Relaxed surfaces of Ca2Rh3Sn5 (Cmc21)

Miller indices refer to the conventional cell with roughly a = 4.5 Å, b = 26.8 Å, c = 7.2 Å. A slab's termination, or an adsorbate's site, needn't be the most stable one. Unless it was free, the lattice is the bulk crystal's, which may come from another functional.

A (010) slab (4 Ca, 6 Rh and 10 Sn atoms), relaxed in r2SCAN with the first 7 atoms held:
20
Lattice="4.4679 0 0 0 7.1897 0 0 0 26.8797" pbc="T T F"
Ca 2.234 3.393 11.565
Sn 2.234 0.038 12.935
Rh 0 1.844 13.35
Sn 0 4.537 13.58
Rh 2.234 5.167 14.793
Sn 2.234 2.412 14.874
Ca 0 0.026 15.557
Ca 0 6.987 7.741
Sn 2.234 1.887 8.397
Sn 2.234 4.842 8.374
Rh 0 3.366 8.955
Rh 2.234 6.957 10.267
Sn 0 5.447 10.637
Sn 0 1.31 10.709
Ca 0 3.625 16.758
Sn 2.234 6.043 17.4
Rh 2.234 1.616 17.585
Sn 0 0.838 18.738
Rh 0 5.377 18.897
Sn 2.234 3.768 19.283

A (010) slab (8 Ca, 12 Rh and 20 Sn atoms), relaxed in r2SCAN with the first 16 atoms held:
40
Lattice="7.1897 0 0 0 8.9358 0 0 0 28.2495" pbc="T T F"
Ca 3.393 2.234 11.565
Ca 3.393 6.702 11.565
Sn 0.038 2.234 12.935
Sn 0.038 6.702 12.935
Rh 1.844 0 13.35
Rh 1.844 4.468 13.35
Sn 4.537 0 13.58
Sn 4.537 4.468 13.58
Rh 5.167 2.234 14.793
Rh 5.167 6.702 14.793
Sn 2.412 2.234 14.874
Sn 2.412 6.702 14.874
Ca 0.026 0 15.557
Ca 0.026 4.468 15.557
Ca 3.621 0 16.747
Ca 3.621 4.468 16.747
Ca 6.972 0 7.743
Sn 1.813 2.321 8.416
Sn 4.848 2.291 8.41
Sn 1.815 6.615 8.414
Sn 4.85 6.645 8.408
Rh 3.338 0.001 8.967
Rh 3.345 4.468 9.008
Rh 6.933 2.204 10.268
Rh 6.937 6.732 10.264
Sn 5.483 4.47 10.586
Sn 5.412 8.934 10.64
Sn 1.314 0 10.718
Sn 1.261 4.468 10.702
Sn 6 2.234 17.345
Sn 6.069 6.701 17.415
Rh 1.543 2.233 17.633
Rh 1.648 6.701 17.559
Sn 0.851 4.55 18.827
Sn 0.852 8.853 18.825
Rh 5.35 0.044 18.93
Rh 5.349 4.424 18.931
Sn 3.701 2.234 19.272
Sn 3.821 6.702 19.306
Ca 6.603 2.233 20.501

A (041) slab (12 Ca, 18 Rh and 30 Sn atoms), relaxed in r2SCAN with the first 22 atoms held:
60
Lattice="4.4679 0 0 -2.234 19.5393 0 0 0 29.0735" pbc="T T F"
Ca 0 0.412 11.828
Ca 0 14.56 12.378
Rh 2.234 12.211 12.643
Ca 2.234 9.379 13.036
Sn 2.234 16.713 13.048
Sn 0 4.162 13.416
Sn 0 7.221 13.596
Rh 0 18.064 13.796
Sn 2.234 1.258 13.918
Sn 0 11.597 14.149
Rh 2.234 5.772 14.333
Sn 2.234 14.038 14.635
Rh 0 2.117 15.201
Sn 2.234 18.862 15.191
Rh 0 9.194 15.521
Sn 2.234 3.573 15.88
Sn 2.234 7.909 15.988
Rh 0 13.68 15.955
Sn 0 16.455 15.983
Ca 2.234 11.219 16.346
Ca 0 5.703 16.696
Ca 2.234 0.312 17.246
Ca 0 9.293 7.626
Sn 2.232 11.644 7.945
Rh 2.23 7.05 8.098
Ca 2.234 4.115 8.208
Sn 0.001 1.883 8.757
Sn 2.232 18.469 8.775
Rh -0.002 12.651 8.959
Sn -0.002 15.329 8.956
Sn -0.003 6.305 9.202
Rh 2.233 0.469 9.383
Sn 2.233 8.939 9.854
Sn 2.233 13.516 10.309
Rh 2.234 16.304 10.338
Rh -0.001 3.932 10.602
Sn 0.001 17.797 10.984
Sn 2.233 2.584 11.098
Rh -0.001 8.4 11.106
Sn 0.002 11.167 11.115
Ca 2.233 5.96 11.451
Rh 2.233 17.523 17.483
Ca 2.234 14.721 17.897
Sn 0 2.495 17.959
Sn -0.002 9.519 18.242
Sn 0 12.579 18.459
Rh 2.234 3.802 18.662
Sn 2.234 6.527 18.754
Sn 0 16.929 19.025
Rh 2.234 11.125 19.25
Sn 2.233 19.304 19.501
Rh 0.001 7.487 19.918
Sn 0 4.79 20.14
Rh -0.001 14.574 20.302
Sn 2.236 2.013 20.555
Sn 2.235 8.769 20.683
Rh -0.001 18.967 20.73
Sn 2.233 13.302 20.922
Ca 0 10.964 21.293
Ca 2.235 16.546 21.304

A (021) slab (8 Ca, 12 Rh and 20 Sn atoms), relaxed in r2SCAN with the first 14 atoms held:
40
Lattice="4.4679 0 0 -2.234 15.0569 0 0 0 27.59" pbc="T T F"
Rh 2.234 11.759 11.506
Rh 0 3.342 11.988
Sn 2.234 9.178 12.259
Ca 2.234 5.651 12.497
Sn 2.234 2.274 13.215
Ca 0 10.93 13.719
Rh 0 14.614 13.737
Sn 0 7.472 13.827
Sn 2.234 13.247 13.763
Sn 0 4.427 14.464
Rh 2.234 8.508 14.972
Ca 0 1.206 15.172
Rh 2.234 3.661 15.598
Sn 2.234 11.055 15.971
Sn 0 4.112 7.655
Sn 0 1.157 8.304
Rh 2.234 5.025 8.774
Ca 2.234 12.958 8.904
Rh 2.234 0.192 9.351
Sn 2.234 7.602 9.526
Sn 2.234 2.823 10.194
Sn 0 10.53 10.212
Sn 0 5.443 10.318
Rh 0 8.022 11.188
Sn 0 13.36 11.295
Ca 0 0.524 11.515
Sn 0 13.93 16.446
Sn 2.234 6.295 16.468
Sn 0 8.838 16.54
Rh 0 11.412 17.449
Sn 2.234 1.781 17.566
Ca 0 4.069 17.768
Rh 0 0.062 17.863
Rh 0 6.885 18.327
Sn 2.234 12.468 18.615
Ca 2.234 9.086 18.784
Sn 2.234 5.832 19.467
Rh 2.234 3.17 19.815
Ca 0 14.447 19.772
Sn 0 1.783 20.071

A (100) slab (20 Ca, 30 Rh and 50 Sn atoms), relaxed in r2SCAN:
100
Lattice="7.1897 0 0 0 26.459 0 0 0 23.9558" pbc="T T F"
Sn 5.107 5.798 7.219
Sn 1.512 20.661 7.219
Sn 7.1 2.239 7.305
Sn 2.134 5.708 7.324
Ca 3.634 8.798 7.327
Ca 0.039 17.661 7.327
Sn 5.729 20.751 7.324
Sn 3.505 24.22 7.305
Sn 2.709 11.982 7.416
Sn 6.303 14.477 7.416
Ca 3.094 1.234 7.493
Ca 6.688 25.225 7.493
Sn 0.214 10.02 7.631
Rh 5.431 11.911 7.594
Rh 1.836 14.548 7.594
Sn 3.808 16.439 7.631
Rh 0.062 7.382 7.679
Rh 3.657 19.077 7.679
Rh 4.919 3.364 8.211
Rh 1.324 23.095 8.211
Rh 1.094 1.406 9.644
Ca 7.129 4.622 9.578
Ca 3.534 21.837 9.578
Rh 4.689 25.053 9.644
Sn 5.569 1.184 9.697
Rh 3.544 5.806 9.737
Sn 5.606 7.649 9.727
Sn 4.734 10.65 9.718
Ca 0.237 12.635 9.725
Ca 3.832 13.824 9.725
Sn 1.139 15.809 9.718
Sn 2.011 18.81 9.727
Rh 7.139 20.653 9.737
Sn 1.974 25.275 9.697
Sn 1.603 7.773 9.759
Rh 2.066 10.415 9.774
Rh 5.661 16.044 9.774
Sn 5.198 18.686 9.759
Sn 3.135 3.195 10.115
Sn 6.73 23.264 10.115
Ca 3.267 0.483 11.978
Sn 0.639 2.567 11.978
Rh 5.167 2.746 11.978
Sn 5.081 5.437 11.978
Sn 1.957 5.566 11.978
Rh 7.12 7.349 11.978
Ca 3.658 8.669 11.978
Sn 0.208 10.026 11.978
Rh 5.325 11.849 11.978
Sn 2.586 12.001 11.978
Sn 6.18 14.458 11.978
Rh 1.731 14.61 11.978
Sn 3.803 16.433 11.978
Ca 0.063 17.79 11.978
Rh 3.525 19.11 11.978
Sn 5.552 20.893 11.978
Sn 1.487 21.022 11.978
Rh 1.572 23.713 11.978
Sn 4.233 23.892 11.978
Ca 6.862 25.976 11.978
Sn 3.135 3.195 13.841
Sn 6.73 23.264 13.841
Rh 3.544 5.806 14.219
Sn 5.606 7.649 14.229
Sn 1.603 7.773 14.197
Rh 2.066 10.415 14.182
Sn 4.734 10.65 14.238
Ca 0.237 12.635 14.231
Ca 3.832 13.824 14.231
Sn 1.139 15.809 14.238
Rh 5.661 16.044 14.182
Sn 5.198 18.686 14.197
Sn 2.011 18.81 14.229
Rh 7.139 20.653 14.219
Sn 5.569 1.184 14.258
Rh 1.094 1.406 14.312
Rh 4.689 25.053 14.312
Sn 1.974 25.275 14.258
Ca 7.129 4.622 14.377
Ca 3.534 21.837 14.377
Rh 4.919 3.364 15.745
Rh 1.324 23.095 15.745
Rh 0.062 7.382 16.277
Sn 0.214 10.02 16.325
Sn 3.808 16.439 16.325
Rh 3.657 19.077 16.277
Rh 5.431 11.911 16.362
Rh 1.836 14.548 16.362
Ca 3.094 1.234 16.463
Sn 2.709 11.982 16.539
Sn 6.303 14.477 16.539
Ca 6.688 25.225 16.463
Sn 2.134 5.708 16.632
Ca 3.634 8.798 16.628
Ca 0.039 17.661 16.628
Sn 5.729 20.751 16.632
Sn 7.1 2.239 16.65
Sn 5.107 5.798 16.737
Sn 1.512 20.661 16.737
Sn 3.505 24.22 16.65

A (061) slab (12 Ca, 18 Rh and 30 Sn atoms), relaxed in r2SCAN with the first 25 atoms held:
60
Lattice="4.4679 0 0 -2.234 25.303 0 0 0 27.7672" pbc="T T F"
Sn 2.234 18.633 11.62
Rh 0 12.797 11.963
Ca 0 0.333 12.2
Sn 2.234 14.357 12.349
Sn 0 10.053 12.491
Ca 0 16.604 12.739
Sn 2.234 2.724 12.865
Sn 0 5.213 12.873
Sn 0 23.626 13.164
Sn 0 20.589 13.577
Sn 2.234 7.844 13.73
Rh 2.234 5.115 14.237
Rh 2.234 22.345 14.166
Ca 2.234 11.419 14.316
Sn 0 13.661 14.559
Sn 2.234 17.837 14.627
Rh 2.234 0.63 14.674
Rh 0 9.165 15.028
Rh 2.234 15.13 15.034
Ca 0 2.776 15.094
Sn 2.234 24.761 15.379
Rh 0 18.926 15.722
Ca 0 6.462 15.959
Sn 2.234 20.486 16.108
Sn 0 16.182 16.25
Rh 2.234 22.345 7.876
Ca 2.234 19.554 8.498
Sn 0 21.879 9.105
Sn 2.234 24.591 9.065
Sn 0 17.488 9.446
Sn 0 14.599 10.019
Sn 2.234 1.88 10.074
Rh 2.234 16.23 10.345
Rh 0 24.403 10.426
Ca 2.234 5.217 10.54
Sn 0 7.67 10.62
Sn 2.234 11.537 10.782
Rh 0 19.822 10.915
Rh 0 3.033 11.236
Rh 2.234 8.902 11.348
Ca 2.234 21.997 11.289
Ca 0 22.713 16.448
Sn 2.234 8.896 16.646
Sn 0 11.311 16.65
Sn 2.234 4.504 16.928
Sn 2.234 1.475 17.277
Sn 2.234 13.785 17.335
Rh 2.234 11.242 17.921
Rh 0 3.231 17.975
Ca 2.234 17.65 17.95
Rh 2.234 6.82 18.34
Sn 0 19.836 18.437
Sn 2.234 23.975 18.354
Rh 2.234 21.336 18.66
Ca 0 8.962 18.953
Sn 0 5.691 19.189
Rh 0 25.135 19.316
Sn 0 1.194 19.881
Sn 0 22.475 19.927
Ca 2.234 3.454 20.013

A (0 10 1) slab (20 Ca, 30 Rh and 50 Sn atoms), relaxed in r2SCAN with the first 46 atoms held:
100
Lattice="4.4679 0 0 -2.234 38.3054 0 0 0 29.7392" pbc="T T F"
Sn 2.234 31.554 12.243
Sn 0 16.565 12.297
Rh 2.234 5.319 12.495
Rh 0 9.445 12.476
Sn 0 36.753 12.777
Sn 2.234 24.617 12.864
Sn 0 11.894 13.622
Sn 0 20.509 13.617
Rh 0 25.899 13.724
Ca 0 29.784 13.738
Rh 2.234 1.006 13.804
Ca 0 3.193 13.795
Ca 2.234 18.263 13.819
Rh 2.234 22.043 13.794
Sn 2.234 27.505 13.796
Sn 0 33.857 13.777
Ca 0 6.977 13.92
Sn 2.234 14.642 13.946
Rh 2.234 35.694 14.011
Sn 2.234 9.452 14.102
Sn -2.234 38.301 14.726
Sn 0 23.312 14.78
Rh 2.234 12.066 14.978
Rh 0 16.193 14.959
Sn 2.234 5.195 15.26
Sn 2.234 31.364 15.347
Sn 0 18.641 16.105
Sn 0 27.256 16.1
Rh 0 32.646 16.207
Ca 0 36.532 16.221
Sn 2.234 2.299 16.26
Rh 2.234 7.754 16.287
Ca 0 9.94 16.278
Ca 2.234 25.01 16.302
Rh 2.234 28.79 16.277
Sn 2.234 34.252 16.279
Ca 0 13.724 16.403
Sn 2.234 21.389 16.429
Rh 0 4.136 16.494
Sn 2.234 16.199 16.585
Sn 0 6.743 17.209
Sn 0 30.06 17.263
Rh 0 22.94 17.442
Rh 2.234 18.813 17.461
Sn 2.234 11.943 17.743
Sn 2.234 38.111 17.831
Rh 2.233 34.505 7.874
Sn 2.234 36.949 8.605
Ca 2.233 31.851 8.996
Sn 2.233 1.261 9.094
Sn -0.001 34.231 9.138
Rh 0 2.611 10.035
Rh 0 36.94 10.006
Sn 2.234 17.695 10.355
Sn -0.002 30.034 10.358
Sn 0 13.859 10.924
Sn 0 5.04 11.101
Ca 2.234 11.439 11.343
Sn 2.233 20.601 11.265
Rh 0 32.606 11.329
Ca 2.234 34.791 11.253
Rh 2.234 15.204 11.41
Rh -0.001 19.084 11.379
Ca 0 22.925 11.412
Sn -0.003 27.261 11.395
Ca 0 0.265 11.485
Rh 2.232 28.941 11.472
Sn 2.234 8.022 11.571
Sn 2.234 2.718 11.671
Sn 0 25.378 18.608
Rh 2.235 35.565 18.649
Rh 2.235 1.111 18.686
Ca 2.235 4.948 18.657
Sn 2.234 9.077 18.677
Ca 2.235 31.786 18.66
Sn 0.001 34 18.685
Sn 0.001 2.699 18.765
Rh 2.235 14.535 18.801
Ca 0 16.73 18.755
Ca 0 20.515 18.841
Sn 2.228 27.942 18.805
Rh 0 10.884 19.049
Sn 2.234 23.017 19.078
Sn 0.001 13.512 19.728
Sn 0.001 36.777 19.721
Rh 2.233 25.555 19.864
Sn 2.233 18.768 20.217
Sn 0.001 6.551 20.278
Rh 2.235 7.872 21.002
Ca 2.235 11.532 21.029
Ca 0.002 0.297 21.069
Rh 0.002 4.032 21.094
Rh 2.235 21.299 21.128
Sn 2.236 2.521 21.168
Sn 2.233 15.954 21.166
Sn 0.001 9.29 21.346
Rh -0.001 17.632 21.348
Ca 0.001 23.505 21.337
Sn 2.235 5.394 22.128
Sn 0.001 20.215 22.096
